Relaxed point defects in ZnAg2In2S5 (C2221)

Each is one defect in a periodic cell, named by the atoms that it adds and removes. Nearby atoms may have rearranged, and its site needn't be the most stable one. Unless it was free, the lattice is the bulk crystal's, which may come from another functional.

One S vacancy (Ag16In16S39Zn8), relaxed in r2SCAN+rVV10:
79
Lattice="0 0 -11.4835 0 -11.4102 5.7418 -14.1391 2.8526 11.4835" pbc="T T T"
In -1.446 -2.821 -8.68
Ag -1.415 -0.054 -5.79
Ag -1.384 -5.675 -5.68
Ag -4.381 -2.862 -5.713
S -2.799 -7.247 -4.269
S -0.006 -4.046 -4.309
S -2.915 -1.381 -4.245
In -1.281 -8.932 -3.109
In -4.254 -5.797 -2.878
Zn -7.024 -2.895 -2.884
In -1.459 -2.734 -2.779
In -4.336 0.017 -2.783
S -0.03 -7.347 -1.606
S -2.892 -9.999 -1.517
S -2.871 -4.297 -1.465
S -5.812 -7.102 -1.443
S -8.306 -4.24 -1.415
S -5.85 -1.408 -1.438
S -8.31 1.458 -1.421
S -0.078 -1.341 -1.229
Ag -1.352 -5.822 -0.1
Ag -4.35 -8.587 0.013
Zn -7.069 -5.691 -0.006
In -9.813 -2.843 -0.017
Ag -4.299 -2.8 0.044
Zn -7.107 -0.016 0.006
S -0.003 -9.943 1.437
S -8.329 -7.161 1.376
S -11.278 -4.287 1.359
S -8.353 -1.452 1.43
S -2.77 -1.253 1.39
S -5.827 -10.047 1.483
S -2.869 -7.136 1.503
S -5.821 -4.286 1.451
S -11.361 1.606 1.481
Zn -7.075 -8.554 2.842
Ag -9.836 0.069 2.846
In -1.443 -8.578 2.923
Ag -9.797 -5.713 2.872
In -4.336 -5.684 2.871
Zn -7.087 -2.855 2.875
In -4.361 -0.018 2.858
Ag -12.769 -2.966 2.983
S -14.057 1.509 4.101
S -5.845 -7.089 4.256
S -8.314 -4.262 4.335
S -2.856 -4.248 4.253
S -11.256 -1.444 4.348
S -5.839 -1.408 4.278
S -8.281 1.45 4.327
S -2.786 -10.065 4.391
S -11.251 -7.141 4.389
S -14.111 -4.487 4.472
Ag -4.387 -8.549 5.701
In -12.68 0.116 5.655
In -9.776 -8.565 5.754
Zn -7.075 -5.718 5.752
In -9.873 -2.947 5.76
Zn -7.094 -0.037 5.762
In -12.862 -6.072 5.978
Ag -1.003 -10.869 6.223
S -11.352 -4.379 7.142
S -8.313 -1.548 7.139
S -11.221 1.465 7.123
S -5.843 -10.036 7.181
S -8.284 -7.181 7.172
S -5.785 -4.385 7.217
Ag -13.14 -8.022 8.125
Zn -7.026 -8.568 8.617
Ag -9.772 -5.713 8.635
Ag -12.77 -2.811 8.564
Ag -9.734 -0.026 8.568
S -11.36 -7.223 9.962
S -11.279 -1.388 10.09
In -9.807 -8.539 11.403
In -12.701 -5.734 11.429
In -12.683 0.037 11.548
S -14.13 -1.44 12.919
Ag -12.722 -8.609 14.402
